Relaxed structures from a DFT study of these cases:
- the reaction Mg(CO)* + CO(g) → Mg(CO)2* at a top Mg atom (originally bonded to 5 F) on MgF2(110)
- the reaction Mg(CO)2* + 2 F* → Mg vacancy + MgF2(CO)2(g) at a top Mg atom (originally bonded to 5 F) on MgF2(110)
- the reaction Mg* + 2 F* → Mg vacancy + MgF2(g) at a top Mg atom (originally bonded to 5 F) on MgF2(110)
- the reaction Mg* + 2 F* + 2 CO(g) → Mg vacancy + MgF2(CO)2(g) at a top Mg atom (originally bonded to 5 F) on MgF2(110)
- the vacancy left by removing a top Mg atom (originally bonded to 5 F) and 2 F on MgF2(110)
- the etch reaction MgF2(s) + 2 CO(g) → MgF2(CO)2(g) of bulk MgF2 (P42/mnm)
- a top Mg atom (originally bonded to 5 F) carrying 1 CO on MgF2(110)
- a top Mg atom (originally bonded to 5 F) carrying 2 CO on MgF2(110)

They can include metastable forms and reference structures, such as a clean host or a free molecule. Learned potentials proposed many of the starting structures, and made any amorphous part.

A slab (2 C, 96 F, 48 Mg and 2 O atoms), relaxed in r2SCAN+rVV10 with the first 40 atoms held:
148
Lattice="13.0206 0 0 6.5103 12.1487 0 0 0 30" pbc="T T F"
F 0.002 -0.001 6
F 6.512 -0.001 6
F 6.512 3.036 6
F 13.023 3.036 6
F 6.512 6.074 6
F 13.022 6.073 6
F 6.512 9.111 6
F 13.022 9.111 6
Mg 6.51 1.518 7.135
Mg 13.02 1.518 7.135
Mg 6.51 4.555 7.135
Mg 13.02 4.555 7.135
Mg 6.51 7.592 7.135
Mg 13.02 7.592 7.135
Mg 6.51 10.629 7.135
Mg 13.02 10.629 7.135
F 2.028 1.517 7.167
F 4.482 1.518 7.162
F 8.538 1.517 7.167
F 10.992 1.518 7.162
F 4.481 4.555 7.162
F 8.538 4.554 7.167
F 10.992 4.554 7.162
F 15.048 4.555 7.167
F 4.481 7.592 7.163
F 8.538 7.591 7.167
F 10.992 7.591 7.162
F 15.048 7.592 7.167
F 8.538 10.629 7.167
F 10.992 10.629 7.162
F 15.048 10.629 7.167
F 17.503 10.629 7.162
Mg 3.255 -0.001 7.346
Mg 9.765 -0.001 7.346
Mg 3.255 3.036 7.346
Mg 9.765 3.036 7.346
Mg 3.255 6.074 7.346
Mg 9.765 6.073 7.346
Mg 9.765 9.11 7.346
Mg 16.275 9.111 7.346
F 6.52 0.008 8.531
F 6.515 3.03 8.54
F 13.008 3.047 8.539
F 13.004 6.084 8.55
F 13.013 9.1 8.53
F 6.515 6.078 8.551
F 6.505 9.102 8.554
F 19.519 12.139 8.55
F 3.279 0.03 9.286
F 9.76 0.005 9.255
F 3.268 3.022 9.261
F 9.77 3.038 9.258
F 9.793 6.084 9.26
F 16.257 6.058 9.274
F 9.784 9.121 9.264
F 16.271 9.083 9.258
F 14.332 10.624 10.45
F 1.289 1.49 10.521
Mg 9.777 1.519 10.527
F 11.72 1.505 10.514
Mg 13.047 3.009 10.496
Mg 6.494 3.069 10.492
F 5.226 4.585 10.529
F 7.821 4.57 10.498
Mg 9.768 4.56 10.518
Mg 6.511 6.082 10.541
Mg 13.008 6.069 10.514
F 7.813 7.589 10.534
Mg 9.763 7.603 10.527
Mg 16.268 7.567 10.548
Mg 6.509 9.104 10.543
Mg 13.021 9.129 10.474
F 7.809 10.605 10.537
F 11.738 10.638 10.51
Mg 16.284 10.62 10.508
F 18.229 10.615 10.524
Mg 6.522 12.132 10.544
Mg 13.034 12.142 10.477
F 5.257 1.513 10.612
F 7.815 1.54 10.558
Mg 3.252 4.517 10.595
F 11.723 4.555 10.554
F 14.284 4.578 10.56
F 5.206 7.586 10.556
F 11.731 7.593 10.573
F 14.295 7.589 10.572
Mg 9.768 10.661 10.56
Mg 3.256 1.551 10.705
F 3.229 3.09 11.816
F 9.79 3.053 11.811
F 9.76 6.068 11.815
F 16.225 6.081 11.845
F 9.799 9.088 11.809
F 16.252 9.122 11.799
F 16.261 12.138 11.796
F 9.764 12.098 11.873
F 12.964 2.978 12.461
F 6.638 3.149 12.488
F 6.551 6.071 12.545
F 6.506 9.07 12.533
F 13.052 9.208 12.453
F 13.219 12.06 12.465
F 19.475 12.087 12.524
F 12.943 6.086 12.605
Mg 6.667 1.529 13.53
F 4.727 1.366 13.713
Mg 9.872 3.053 13.713
Mg 13.063 4.395 13.744
Mg 9.698 6.072 13.717
Mg 13.047 7.731 13.689
Mg 9.799 9.136 13.719
Mg 16.302 9.107 13.706
Mg 16.366 12.134 13.697
Mg 16.231 6.015 13.768
F 11.067 10.59 13.827
Mg 3.222 0.054 13.876
F 1.938 1.415 13.892
F 8.601 1.531 13.889
F 11.031 1.516 13.88
F 8.57 7.622 13.916
F 15.001 7.687 13.852
Mg 6.542 10.596 13.948
F 8.541 10.577 13.921
F 17.521 10.59 13.863
Mg 13.03 10.673 13.933
Mg 13.083 1.444 13.966
F 8.563 4.477 13.984
Mg 6.418 4.56 13.953
F 11.048 4.647 13.955
F 11.054 7.537 13.962
F 4.458 7.573 13.951
Mg 6.503 7.569 13.958
F 15.066 10.669 14.005
F 4.51 4.72 14.114
F 14.638 5.201 14.389
F 12.895 3.044 15.037
F 13.023 9.087 15.023
F 6.503 0.175 15.067
F 6.369 2.828 15.068
F 6.696 6.047 15.11
F 6.48 9.078 15.098
F 19.377 12.088 15.109
Mg 5.042 1.465 15.642
F 3.692 0.188 15.784
C 3.417 3.032 16.235
O 2.559 3.671 16.565
C 5.88 1.159 17.832
O 6.318 0.877 18.822

A slab (2 C, 96 F, 48 Mg and 2 O atoms), relaxed in r2SCAN+rVV10 with the first 40 atoms held:
148
Lattice="13.0206 0 0 6.5103 12.1487 0 0 0 30" pbc="T T F"
F 0.002 -0.001 6
F 6.512 -0.001 6
F 6.512 3.036 6
F 13.023 3.036 6
F 6.512 6.074 6
F 13.022 6.073 6
F 6.512 9.111 6
F 13.022 9.111 6
Mg 6.51 1.518 7.135
Mg 13.02 1.518 7.135
Mg 6.51 4.555 7.135
Mg 13.02 4.555 7.135
Mg 6.51 7.592 7.135
Mg 13.02 7.592 7.135
Mg 6.51 10.629 7.135
Mg 13.02 10.629 7.135
F 2.028 1.517 7.167
F 4.482 1.518 7.162
F 8.538 1.517 7.167
F 10.992 1.518 7.162
F 4.481 4.555 7.162
F 8.538 4.554 7.167
F 10.992 4.554 7.162
F 15.048 4.555 7.167
F 4.481 7.592 7.163
F 8.538 7.591 7.167
F 10.992 7.591 7.162
F 15.048 7.592 7.167
F 8.538 10.629 7.167
F 10.992 10.629 7.162
F 15.048 10.629 7.167
F 17.503 10.629 7.162
Mg 3.255 -0.001 7.346
Mg 9.765 -0.001 7.346
Mg 3.255 3.036 7.346
Mg 9.765 3.036 7.346
Mg 3.255 6.074 7.346
Mg 9.765 6.073 7.346
Mg 9.765 9.11 7.346
Mg 16.275 9.111 7.346
F 6.514 0.003 8.535
F 6.513 3.021 8.542
F 13.006 3.034 8.544
F 19.515 12.142 8.537
F 6.514 6.076 8.553
F 13.002 6.081 8.553
F 6.508 9.115 8.551
F 13.009 9.12 8.554
F 3.289 0.024 9.286
F 3.292 3.027 9.256
F 9.758 3.034 9.256
F 3.264 6.051 9.269
F 9.777 6.075 9.258
F 9.773 9.126 9.258
F 16.292 9.098 9.259
F 16.271 12.143 9.257
Mg 0.004 0.006 10.5
F 1.288 1.504 10.508
Mg 9.771 1.516 10.509
F 11.717 1.52 10.526
Mg 13.047 3.043 10.521
Mg 6.501 3.062 10.492
F 11.718 4.548 10.54
F 5.231 4.568 10.547
F 7.821 4.563 10.501
Mg 9.772 4.557 10.525
F 14.303 4.572 10.523
Mg 6.512 6.083 10.543
Mg 13.023 6.074 10.547
F 5.223 7.606 10.548
F 7.815 7.597 10.528
Mg 9.768 7.591 10.523
F 11.722 7.596 10.544
F 14.323 7.595 10.53
Mg 16.282 7.571 10.535
Mg 6.517 9.112 10.534
Mg 13.026 9.098 10.54
F 7.803 10.634 10.529
F 14.333 10.613 10.49
Mg 16.286 10.612 10.516
F 18.236 10.636 10.541
Mg 9.76 10.653 10.546
Mg 13.039 12.121 10.476
F 5.26 1.492 10.621
F 7.81 1.517 10.559
Mg 3.264 1.557 10.626
Mg 3.25 4.514 10.628
F 11.73 10.633 10.57
F 3.211 3.027 11.809
F 9.759 3.018 11.805
F 3.284 6.105 11.816
F 9.749 6.059 11.818
F 9.769 9.102 11.782
F 16.276 9.129 11.822
F 16.271 12.142 11.8
F 9.687 12.138 11.879
F 12.996 0.043 12.491
F 12.972 3.009 12.507
F 6.65 3.135 12.488
F 6.569 6.093 12.541
F 12.98 6.104 12.532
F 6.524 9.123 12.525
F 13.091 9.105 12.537
F 13.186 12.035 12.479
Mg 6.597 1.515 13.52
F 4.622 1.413 13.659
Mg 9.778 3.037 13.7
Mg 3.276 5.994 13.729
Mg 9.782 6.055 13.733
Mg 9.796 9.073 13.681
Mg 16.321 9.082 13.734
Mg 16.284 12.115 13.692
Mg 12.896 1.564 13.846
F 11.08 10.543 13.825
F 8.587 10.574 13.841
Mg 9.866 12.063 13.813
F 8.531 1.499 13.885
F 10.998 4.523 13.895
Mg 6.485 4.594 13.945
F 4.523 7.592 13.934
F 8.563 7.584 13.905
F 11.012 7.585 13.887
Mg 6.586 10.638 13.903
Mg 13.049 10.596 13.921
F 17.545 10.654 13.93
F 10.949 1.486 13.977
F 8.535 4.495 13.994
Mg 13.073 4.585 13.968
F 14.949 4.749 13.967
Mg 6.535 7.59 13.969
Mg 13.052 7.577 13.966
F 15.074 7.611 13.956
F 15.069 10.641 14.016
F 4.606 4.726 14.109
F 0.309 0.097 14.94
F 6.336 0.172 15.037
F 13.037 2.995 15.048
F 6.344 2.818 15.051
F 6.703 6.076 15.132
F 12.854 6.093 15.129
F 6.537 9.145 15.079
F 13.04 9.133 15.11
F 3.437 0.428 15.647
Mg 4.926 1.582 15.608
C 3.594 3.397 16.292
O 2.962 4.237 16.674
C 5.693 1.021 17.765
O 6.108 0.607 18.718

A slab (2 C, 96 F, 48 Mg and 2 O atoms), relaxed in r2SCAN+rVV10 with the first 40 atoms held:
148
Lattice="13.0206 0 0 6.5103 12.1487 0 0 0 30" pbc="T T F"
F 0.002 -0.001 6
F 6.512 -0.001 6
F 6.512 3.036 6
F 13.023 3.036 6
F 6.512 6.074 6
F 13.022 6.073 6
F 6.512 9.111 6
F 13.022 9.111 6
Mg 6.51 1.518 7.135
Mg 13.02 1.518 7.135
Mg 6.51 4.555 7.135
Mg 13.02 4.555 7.135
Mg 6.51 7.592 7.135
Mg 13.02 7.592 7.135
Mg 6.51 10.629 7.135
Mg 13.02 10.629 7.135
F 2.028 1.517 7.167
F 4.482 1.518 7.162
F 8.538 1.517 7.167
F 10.992 1.518 7.162
F 4.481 4.555 7.162
F 8.538 4.554 7.167
F 10.992 4.554 7.162
F 15.048 4.555 7.167
F 4.481 7.592 7.163
F 8.538 7.591 7.167
F 10.992 7.591 7.162
F 15.048 7.592 7.167
F 8.538 10.629 7.167
F 10.992 10.629 7.162
F 15.048 10.629 7.167
F 17.503 10.629 7.162
Mg 3.255 -0.001 7.346
Mg 9.765 -0.001 7.346
Mg 3.255 3.036 7.346
Mg 9.765 3.036 7.346
Mg 3.255 6.074 7.346
Mg 9.765 6.073 7.346
Mg 9.765 9.11 7.346
Mg 16.275 9.111 7.346
F 6.521 0 8.533
F 13.008 0.01 8.536
F 6.523 3.035 8.542
F 6.516 6.076 8.544
F 13.005 6.067 8.532
F 13.021 9.107 8.545
F 13.011 3.037 8.564
F 6.513 9.103 8.55
F 3.243 0.04 9.291
F 3.228 3.012 9.262
F 9.79 3.038 9.258
F 9.78 6.081 9.263
F 16.26 6.051 9.263
F 9.754 9.124 9.262
F 16.279 9.097 9.256
F 16.296 12.147 9.262
F 7.824 1.52 10.517
Mg 9.773 1.512 10.522
Mg 6.505 3.039 10.508
Mg 13.041 3.041 10.536
F 5.231 4.558 10.519
F 7.819 4.566 10.513
Mg 9.765 4.565 10.518
Mg 6.501 6.069 10.519
Mg 13.006 6.108 10.476
F 5.214 7.586 10.529
Mg 9.758 7.609 10.537
F 11.709 7.615 10.493
F 14.315 7.602 10.517
Mg 16.276 7.575 10.524
Mg 6.51 9.097 10.541
Mg 13.019 9.121 10.532
F 7.799 10.606 10.514
F 11.729 10.629 10.52
F 14.333 10.618 10.49
Mg 16.278 10.615 10.531
F 18.224 10.603 10.488
Mg 6.513 12.115 10.482
Mg 13.026 12.138 10.489
F 1.26 1.507 10.625
F 5.243 1.509 10.562
F 11.733 1.526 10.583
Mg 3.249 4.517 10.569
F 11.725 4.554 10.576
F 14.276 4.585 10.583
F 7.806 7.574 10.552
Mg 9.764 10.662 10.555
Mg 3.262 1.547 10.727
F 9.786 0 11.82
F 9.768 3.043 11.792
F 3.25 3.11 11.813
F 3.283 6.084 11.803
F 9.77 6.064 11.83
F 9.754 9.109 11.811
F 16.278 9.098 11.809
F 9.742 12.083 11.882
F 12.913 6.226 12.447
F 19.415 11.984 12.444
F 13.17 12.072 12.45
F 6.685 3.085 12.503
F 6.483 6.048 12.529
F 6.495 9.071 12.544
F 13.021 9.124 12.529
F 12.894 3.064 12.669
F 4.65 1.529 13.477
Mg 13.039 1.335 13.64
Mg 6.583 1.45 13.706
F 1.888 1.47 13.713
Mg 9.766 3.04 13.678
Mg 12.979 4.756 13.678
Mg 3.219 5.97 13.701
Mg 9.745 6.103 13.743
Mg 16.263 9.057 13.721
Mg 9.745 9.176 13.721
Mg 16.305 12.116 13.733
Mg 3.274 0.129 13.907
F 8.58 1.527 13.918
F 11.035 1.557 13.927
F 11 4.534 13.943
Mg 6.482 4.555 13.876
F 14.851 4.718 13.899
F 4.459 7.521 13.933
F 8.514 7.607 13.911
F 10.96 7.634 13.928
F 15.017 7.562 13.912
F 11.006 10.648 13.909
Mg 13.012 10.64 13.938
F 15.063 10.609 13.92
F 17.5 10.579 13.935
F 8.537 4.533 13.976
Mg 6.486 7.561 13.958
Mg 12.995 7.656 13.955
Mg 6.515 10.57 13.974
F 8.513 10.647 13.977
F 4.443 4.529 14.178
F 12.914 0.038 15.009
F 6.577 0.064 15
Mg 4.183 2.697 14.982
F 6.22 2.926 14.998
F 12.85 6.071 15.034
F 6.559 6.014 15.089
F 6.467 9.062 15.118
F 13.041 9.143 15.109
F 3.598 0.995 15.649
C 1.924 3.084 15.767
O 13.836 2.987 15.959
C 4.789 3.457 17.212
O 5.262 3.702 18.198

A slab (2 C, 96 F, 48 Mg and 2 O atoms), relaxed in r2SCAN+rVV10 with the first 40 atoms held:
148
Lattice="13.0206 0 0 6.5103 12.1487 0 0 0 30" pbc="T T F"
F 0.002 -0.001 6
F 6.512 -0.001 6
F 6.512 3.036 6
F 13.023 3.036 6
F 6.512 6.074 6
F 13.022 6.073 6
F 6.512 9.111 6
F 13.022 9.111 6
Mg 6.51 1.518 7.135
Mg 13.02 1.518 7.135
Mg 6.51 4.555 7.135
Mg 13.02 4.555 7.135
Mg 6.51 7.592 7.135
Mg 13.02 7.592 7.135
Mg 6.51 10.629 7.135
Mg 13.02 10.629 7.135
F 2.028 1.517 7.167
F 4.482 1.518 7.162
F 8.538 1.517 7.167
F 10.992 1.518 7.162
F 4.481 4.555 7.162
F 8.538 4.554 7.167
F 10.992 4.554 7.162
F 15.048 4.555 7.167
F 4.481 7.592 7.163
F 8.538 7.591 7.167
F 10.992 7.591 7.162
F 15.048 7.592 7.167
F 8.538 10.629 7.167
F 10.992 10.629 7.162
F 15.048 10.629 7.167
F 17.503 10.629 7.162
Mg 3.255 -0.001 7.346
Mg 9.765 -0.001 7.346
Mg 3.255 3.036 7.346
Mg 9.765 3.036 7.346
Mg 3.255 6.074 7.346
Mg 9.765 6.073 7.346
Mg 9.765 9.11 7.346
Mg 16.275 9.111 7.346
F 13.008 3.041 8.542
F 6.517 3.051 8.533
F 13.008 6.075 8.534
F 6.508 9.101 8.536
F 13.022 9.11 8.549
F 13.029 12.133 8.545
F 19.524 12.145 8.543
F 6.518 6.079 8.558
F 3.248 0.017 9.263
F 9.754 3.039 9.258
F 3.263 3.07 9.262
F 3.277 6.042 9.294
F 9.737 6.08 9.26
F 9.742 9.123 9.261
F 16.301 9.084 9.267
F 16.281 12.133 9.258
Mg 13.024 0.014 10.521
F 1.279 1.523 10.532
F 5.229 1.474 10.485
F 7.82 1.492 10.482
Mg 9.763 1.508 10.524
F 11.712 1.517 10.51
Mg 6.489 2.998 10.478
Mg 13.023 3.04 10.509
Mg 9.758 4.555 10.52
F 11.706 4.56 10.515
Mg 6.512 6.074 10.523
Mg 13.011 6.089 10.489
Mg 9.761 7.609 10.525
F 11.705 7.611 10.487
F 14.315 7.594 10.531
Mg 6.511 9.139 10.48
Mg 13.021 9.109 10.534
F 7.804 10.643 10.507
F 11.718 10.617 10.539
F 14.329 10.612 10.532
Mg 16.281 10.614 10.533
F 18.237 10.645 10.518
Mg 9.763 10.654 10.533
Mg 13.027 12.128 10.534
Mg 3.261 1.559 10.574
F 5.25 4.567 10.618
F 7.8 4.555 10.57
F 14.288 4.572 10.568
F 5.242 7.598 10.596
F 7.799 7.6 10.566
Mg 16.28 7.555 10.566
Mg 3.249 4.524 10.714
F 3.304 2.977 11.818
F 9.742 3.04 11.807
F 9.759 6.082 11.802
F 9.726 9.115 11.822
F 16.307 9.107 11.813
F 9.726 12.143 11.814
F 16.304 12.145 11.816
F 16.302 6.127 11.893
F 6.616 2.882 12.431
F 13.022 0.025 12.534
F 12.845 2.995 12.499
F 12.855 6.155 12.451
F 13.006 9.101 12.524
F 6.531 9.232 12.464
F 13.063 12.094 12.523
F 6.633 6.114 12.627
F 14.882 4.523 13.481
Mg 6.494 4.361 13.63
Mg 3.27 0.111 13.716
Mg 9.689 3.03 13.71
Mg 12.938 4.617 13.701
Mg 9.779 6.102 13.699
Mg 6.476 7.755 13.692
Mg 16.271 9.056 13.722
Mg 9.746 9.167 13.735
Mg 16.282 12.12 13.729
F 8.546 1.482 13.884
Mg 13.011 1.529 13.888
F 10.937 4.523 13.918
F 8.484 4.629 13.919
F 4.718 4.805 13.894
Mg 3.196 5.944 13.918
F 10.946 7.632 13.933
Mg 13.019 7.601 13.932
F 15.037 7.574 13.914
Mg 13.023 10.612 13.946
F 15.07 10.585 13.889
F 17.52 10.603 13.924
F 8.527 10.693 13.947
F 10.986 10.65 13.915
F 4.61 1.357 14.044
Mg 6.516 1.433 13.955
F 10.982 1.558 13.978
F 4.536 7.592 13.968
F 8.478 7.58 13.957
Mg 6.515 10.694 13.969
F 2.006 1.539 14.165
F 6.655 3.062 14.992
F 13.288 3.155 15.005
Mg 2.289 3.368 15.023
F 12.933 6.018 14.984
F 6.55 9.087 15.025
F 12.93 0.062 15.104
F 12.997 9.096 15.089
F 13.194 12.092 15.122
F 2.851 5.1 15.659
C 4.041 2.517 16.326
O 4.805 2.197 17.081
C 14.406 3.634 17.44
O 13.857 4.173 18.257

A molecule (2 C, 2 F, 1 Mg and 2 O atoms), relaxed in r2SCAN+rVV10:
7
pbc="F F F"
Mg 0.576 0.298 -0.629
F 1.235 1.758 0.122
F 0.369 -0.927 -1.888
C 1.005 -1.216 1.132
O 1.292 -1.954 1.923
C -1.703 0.856 -0.358
O -2.773 1.185 -0.302
